Relaxed structures: Pnma LaYO3(100) on I-42m Cu2CdGeSe4(001)

2 cells of LaYO3(100) on 3 of Cu2CdGeSe4(001), with [001] along [100]; the film is strained by +1.7% and −1.9% in the plane and +0.2% along its normal. The learned potential PET-MAD placed the film on the substrate, for up to three pairs of terminations. DFT then relaxed up to 6 Å on each side of the interface, with the rest of the substrate held and the rest of the film rigid, and the same atoms of each slab alone.

The interface (12 Cd, 24 Cu, 12 Ge, 24 La, 72 O, 48 Se and 24 Y atoms), relaxed in r2SCAN+rVV10:
216
Lattice="5.754 0 0 0 17.2621 0 0 0 51.84" pbc="T T F"
Cu 2.879 0.012 6.545
Cu 2.879 5.766 6.545
Cu 2.879 11.52 6.545
Se 4.601 1.435 6.601
Se 1.166 4.33 6.598
Se 4.601 7.189 6.601
Se 1.166 10.084 6.598
Se 4.601 12.944 6.601
Se 1.166 15.838 6.598
Ge 5.753 -0.002 8.127
Cd 2.874 2.876 8.053
Ge 5.753 5.752 8.127
Cd 2.874 8.63 8.053
Ge 5.753 11.506 8.127
Cd 2.874 14.384 8.053
Se 1.338 1.329 9.614
Se 4.413 4.424 9.614
Se 1.338 7.083 9.614
Se 4.413 10.178 9.614
Se 1.338 12.837 9.614
Se 4.413 15.932 9.614
Cu 2.877 0 10.864
Cu 0 2.877 10.864
Cu 2.877 5.754 10.864
Cu 0 8.631 10.864
Cu 2.877 11.508 10.864
Cu 0 14.385 10.864
Se 4.204 1.55 12.127
Se 1.55 4.204 12.127
Se 4.204 7.304 12.127
Se 1.55 9.958 12.127
Se 4.204 13.058 12.127
Se 1.55 15.712 12.127
Cd 0 0 13.623
Ge 2.877 2.877 13.623
Cd 0 5.754 13.623
Ge 2.877 8.631 13.623
Cd 0 11.508 13.623
Ge 2.877 14.385 13.623
Se 1.55 1.55 15.119
Se 4.204 4.204 15.119
Se 1.55 7.304 15.119
Se 4.204 9.958 15.119
Se 1.55 13.058 15.119
Se 4.204 15.712 15.119
Cu 2.877 0 16.383
Cu 0 2.877 16.383
Cu 2.877 5.754 16.383
Cu 0 8.631 16.383
Cu 2.877 11.508 16.383
Cu 0 14.385 16.383
Se 4.427 1.327 17.646
Se 1.327 4.427 17.646
Se 4.427 7.081 17.646
Se 1.327 10.181 17.646
Se 4.427 12.835 17.646
Se 1.327 15.935 17.646
Ge 0 0 19.142
Cd 2.877 2.877 19.142
Ge 0 5.754 19.142
Cd 2.877 8.631 19.142
Ge 0 11.508 19.142
Cd 2.877 14.385 19.142
Se 1.327 1.327 20.638
Se 4.427 4.427 20.638
Se 1.327 7.081 20.638
Se 4.427 10.181 20.638
Se 1.327 12.835 20.638
Se 4.427 15.935 20.638
Cu 5.703 2.83 21.88
Cu 2.867 5.74 21.89
Cu 0.017 8.647 21.87
Cu 2.902 11.538 21.912
Cu 0.022 14.408 21.887
Cu 2.871 17.257 21.909
Se 1.504 4.183 23.083
Se 4.222 7.302 23.093
Se 1.516 9.997 23.135
Se 4.194 1.531 23.197
Se 4.285 13.048 23.165
Se 1.542 15.725 23.194
Ge 2.894 8.645 24.549
Ge 2.796 2.871 24.619
Cd 5.723 5.704 24.618
Ge 2.932 14.393 24.615
Cd 0.004 0.028 24.767
Cd 0.068 11.519 24.787
Se 1.643 7.219 26.046
Se 3.94 4.373 26.063
Se 4.005 10.041 26.101
Se 1.559 1.594 26.192
Se 1.824 13.036 26.196
Se 4.183 15.683 26.202
Cu 0.06 8.761 26.727
Cu 0.163 3.356 26.803
Cu 5.395 13.775 26.761
O 5.651 12.782 28.412
O 0.085 0.224 28.547
O 0.201 4.192 28.565
O 0.135 8.929 28.657
O 3.113 2.244 29.215
La 0.833 6.557 29.203
O 2.998 10.885 29.225
La 0.773 15.276 29.156
Y 3.816 0.169 29.324
Y 3.829 4.314 29.328
Y 3.776 8.822 29.354
Y 3.708 12.967 29.358
O 4.328 6.566 29.519
La 0.862 2.167 29.653
La 0.757 10.949 29.671
O 4.317 15.193 29.662
O 1.937 13.675 30.527
O 2.094 5.048 30.586
O 2.079 8.054 30.602
O 2.029 16.746 30.56
O 4.767 0.624 31.224
O 4.792 3.864 31.209
O 4.759 9.288 31.222
O 4.75 12.493 31.205
O 1.541 2.243 32.029
La 3.567 6.561 32.022
O 1.516 10.898 32.024
La 3.563 15.217 32.034
Y 0.834 0.093 32.394
Y 0.85 4.406 32.374
Y 0.838 8.727 32.377
Y 0.818 13.058 32.388
O 0.122 6.568 32.623
La 3.824 2.256 32.679
La 3.801 10.883 32.694
O 0.097 15.207 32.675
O 2.574 5.059 33.593
O 2.58 8.088 33.585
O 2.574 13.69 33.593
O 2.58 16.719 33.585
O 5.455 0.74 34.207
O 5.453 3.769 34.207
O 5.455 9.371 34.207
O 5.453 12.4 34.207
O 2.953 2.255 35.062
La 0.948 6.571 35.103
O 2.953 10.886 35.062
La 0.948 15.202 35.103
Y 3.703 0.095 35.419
Y 3.701 4.414 35.422
Y 3.703 8.726 35.419
Y 3.701 13.045 35.422
La 0.702 2.254 35.737
La 0.702 10.885 35.737
O 4.449 6.571 35.778
O 4.449 15.202 35.778
O 1.951 5.057 36.636
O 1.945 8.089 36.629
O 1.951 13.688 36.636
O 1.945 16.72 36.629
O 4.824 0.739 37.251
O 4.826 3.772 37.253
O 4.824 9.37 37.251
O 4.826 12.403 37.253
O 1.572 2.255 38.107
La 3.579 6.57 38.148
O 1.572 10.886 38.107
La 3.579 15.201 38.148
Y 0.824 0.097 38.463
Y 0.826 4.412 38.466
Y 0.824 8.728 38.463
Y 0.826 13.043 38.466
La 3.825 2.254 38.783
O 0.076 6.571 38.822
La 3.825 10.885 38.783
O 0.076 15.202 38.822
O 2.574 5.059 39.682
O 2.58 8.088 39.674
O 2.574 13.69 39.682
O 2.58 16.719 39.674
O 5.455 0.74 40.295
O 5.453 3.769 40.296
O 5.455 9.371 40.295
O 5.453 12.4 40.296
O 2.993 2.255 41.244
La 0.939 6.57 41.169
O 2.993 10.886 41.244
La 0.939 15.201 41.169
Y 3.728 0.084 41.528
Y 3.725 4.424 41.531
Y 3.728 8.715 41.528
Y 3.725 13.055 41.531
La 0.672 2.255 41.859
O 4.439 6.57 41.937
La 0.672 10.886 41.859
O 4.439 15.201 41.937
O 1.872 4.976 42.635
O 1.874 8.159 42.635
O 1.872 13.607 42.635
O 1.874 16.79 42.635
O 4.94 0.764 43.3
O 4.94 3.745 43.304
O 4.94 9.396 43.3
O 4.94 12.377 43.304
O 1.419 2.252 44.328
O 1.419 10.884 44.328
La 3.729 6.571 44.38
La 3.729 15.201 44.38
Y 0.972 0.001 44.499
Y 0.973 4.506 44.502
Y 0.972 8.632 44.499
Y 0.973 13.137 44.502
La 3.662 2.254 44.699
La 3.662 10.885 44.699
O 0.205 6.569 44.852
O 0.205 15.2 44.852
O 2.992 4.544 45.344
O 2.993 8.595 45.34
O 2.992 13.175 45.344
O 2.993 17.226 45.34

The strained slab of Pnma LaYO3(100) alone (24 La, 72 O and 24 Y atoms), relaxed in r2SCAN+rVV10:
120
Lattice="5.754 0 0 0 17.2621 0 0 0 30.24" pbc="T T F"
O 0.088 0.253 6.728
O 0.088 4.274 6.73
O 0.088 8.885 6.727
O 0.088 12.905 6.729
O 3.068 2.264 7.194
O 3.068 10.895 7.194
La 0.762 6.58 7.366
La 0.762 15.21 7.366
Y 3.824 0.207 7.557
Y 3.824 4.321 7.559
Y 3.824 8.838 7.557
Y 3.824 12.952 7.559
La 0.827 2.263 7.699
O 4.26 6.58 7.694
La 0.827 10.895 7.7
O 4.26 15.21 7.694
O 2.046 5.074 8.759
O 2.046 8.086 8.757
O 2.047 13.704 8.759
O 2.046 16.717 8.757
O 4.738 0.658 9.423
O 4.736 3.873 9.427
O 4.738 9.288 9.424
O 4.737 12.502 9.426
O 1.546 2.265 10.139
O 1.547 10.896 10.139
La 3.54 6.58 10.202
La 3.54 15.211 10.202
Y 0.836 0.118 10.534
Y 0.836 4.41 10.536
Y 0.836 8.749 10.535
Y 0.836 13.041 10.536
O 0.103 6.58 10.792
O 0.103 15.211 10.791
La 3.804 2.263 10.897
La 3.804 10.894 10.897
O 2.56 5.068 11.771
O 2.566 8.098 11.763
O 2.56 13.699 11.771
O 2.566 16.729 11.763
O 5.441 0.75 12.385
O 5.439 3.779 12.385
O 5.441 9.381 12.385
O 5.439 12.41 12.385
O 2.94 2.265 13.241
O 2.94 10.896 13.241
La 0.934 6.58 13.281
La 0.934 15.211 13.281
Y 3.689 0.105 13.597
Y 3.687 4.423 13.6
Y 3.689 8.736 13.597
Y 3.687 13.054 13.6
La 0.688 2.264 13.915
La 0.688 10.894 13.915
O 4.436 6.58 13.956
O 4.436 15.211 13.956
O 1.938 5.067 14.815
O 1.931 8.099 14.807
O 1.938 13.698 14.815
O 1.931 16.73 14.807
O 4.811 0.748 15.429
O 4.812 3.781 15.431
O 4.811 9.379 15.429
O 4.812 12.412 15.431
O 1.559 2.265 16.285
La 3.565 6.58 16.326
O 1.559 10.896 16.285
La 3.565 15.211 16.326
Y 0.81 0.107 16.641
Y 0.812 4.421 16.644
Y 0.81 8.738 16.641
Y 0.812 13.052 16.644
La 3.812 2.264 16.961
O 0.063 6.581 17
La 3.812 10.895 16.961
O 0.063 15.212 17
O 2.56 5.068 17.86
O 2.566 8.098 17.852
O 2.56 13.699 17.86
O 2.566 16.729 17.852
O 5.441 0.75 18.473
O 5.439 3.779 18.474
O 5.441 9.381 18.473
O 5.439 12.41 18.474
La 0.925 6.58 19.347
La 0.925 15.211 19.347
O 2.979 2.265 19.422
O 2.979 10.896 19.422
Y 3.714 0.094 19.706
Y 3.712 4.434 19.709
Y 3.714 8.725 19.706
Y 3.712 13.065 19.709
La 0.658 2.264 20.037
La 0.658 10.895 20.037
O 4.426 6.579 20.115
O 4.426 15.21 20.115
O 1.858 4.986 20.813
O 1.861 8.168 20.813
O 1.858 13.617 20.813
O 1.861 16.799 20.813
O 4.926 0.774 21.478
O 4.926 3.755 21.482
O 4.926 9.405 21.478
O 4.926 12.386 21.482
O 1.405 2.262 22.506
O 1.405 10.893 22.506
La 3.715 6.58 22.558
La 3.715 15.211 22.558
Y 0.958 0.01 22.677
Y 0.96 4.515 22.68
Y 0.958 8.641 22.677
Y 0.96 13.147 22.68
La 3.649 2.263 22.877
La 3.649 10.894 22.877
O 0.191 6.578 23.03
O 0.191 15.209 23.03
O 2.978 4.553 23.522
O 2.98 8.605 23.518
O 2.978 13.184 23.522
O 2.98 17.236 23.518
